Relaxed structures: LaOI on BiITe

In the stack, the two sheets are strained by up to about 3% to share a cell.

The stack (Bi12I34La22O22Te12), relaxed in r2SCAN+rVV10:
102
Lattice="13.0768 0 0 -4.1407 14.7475 0 0 0 27.7516" pbc="T T F"
I 2.183 1.213 6.974
I 6.545 1.209 6.972
I 10.907 1.216 6.972
I 0.068 4.9 6.977
I 4.421 4.897 6.978
I 8.782 4.892 6.975
I -2.065 8.573 6.972
I 2.294 8.583 6.976
I 6.65 8.581 6.975
I 0.166 12.264 6.969
I 4.525 12.273 6.971
I 8.88 12.273 6.971
Bi 4.361 0.001 9.064
Bi 8.722 -0.001 9.07
Bi 13.073 -0.001 9.078
Bi 2.231 3.685 9.088
Bi 6.594 3.687 9.079
Bi 10.952 3.685 9.081
Bi 0.106 7.37 9.084
Bi 4.466 7.372 9.09
Bi 8.826 7.371 9.08
Bi -2.016 11.059 9.065
Bi 2.344 11.058 9.073
Bi 6.699 11.059 9.08
Te 0.056 2.477 10.831
Te 4.416 2.467 10.812
Te 8.781 2.483 10.811
Te 2.283 6.166 10.837
Te 6.639 6.163 10.825
Te 11 6.172 10.825
Te 8.863 9.849 10.807
Te 0.15 9.867 10.807
Te 4.513 9.855 10.828
Te -1.966 13.527 10.793
Te 6.753 13.538 10.821
Te 2.399 13.551 10.792
I 11.411 0.844 14.594
I 7.454 2.175 14.615
I 3.519 3.535 14.616
I -0.411 4.861 14.596
I 8.724 6.204 14.596
I 4.778 7.542 14.594
I 0.845 8.869 14.624
I 9.989 10.234 14.622
I 6.03 11.563 14.596
I 2.076 12.89 14.641
I -1.856 14.266 14.641
La 4.877 0.842 16.5
La 0.934 2.184 16.495
La 10.068 3.522 16.495
La 6.123 4.864 16.494
La 2.183 6.202 16.494
La -1.76 7.542 16.495
La 7.372 8.883 16.494
La 3.432 10.222 16.495
La -0.512 11.564 16.501
La 8.621 12.907 16.497
La 4.681 14.246 16.497
O 0.308 0.171 17.662
O 6.85 0.17 17.668
O 2.906 1.514 17.668
O 9.446 1.511 17.659
O 5.502 2.853 17.664
O 12.04 2.852 17.667
O 1.558 4.193 17.661
O 8.098 4.193 17.663
O 4.156 5.533 17.669
O 10.693 5.532 17.661
O 0.21 6.872 17.667
O 6.749 6.873 17.66
O 2.809 8.213 17.663
O 9.344 8.214 17.666
O -1.137 9.553 17.663
O 5.402 9.554 17.665
O 1.46 10.893 17.67
O 7.996 10.896 17.66
O -2.485 12.236 17.669
O 4.058 12.235 17.663
O 0.113 13.579 17.666
O 6.651 13.578 17.666
La 11.416 0.841 18.837
La 7.473 2.181 18.835
La 3.529 3.521 18.837
La -0.412 4.863 18.837
La 8.72 6.203 18.836
La 4.778 7.543 18.838
La 0.836 8.883 18.836
La 9.969 10.224 18.836
La 6.026 11.565 18.836
La 2.084 12.907 18.835
La -1.86 14.248 18.835
I 4.877 0.841 20.719
I 0.934 2.181 20.72
I 10.068 3.522 20.719
I 6.126 4.863 20.72
I 2.182 6.203 20.72
I -1.761 7.544 20.72
I 7.374 8.885 20.719
I 3.431 10.225 20.719
I -0.512 11.566 20.719
I 8.621 12.907 20.719
I 4.679 14.248 20.719
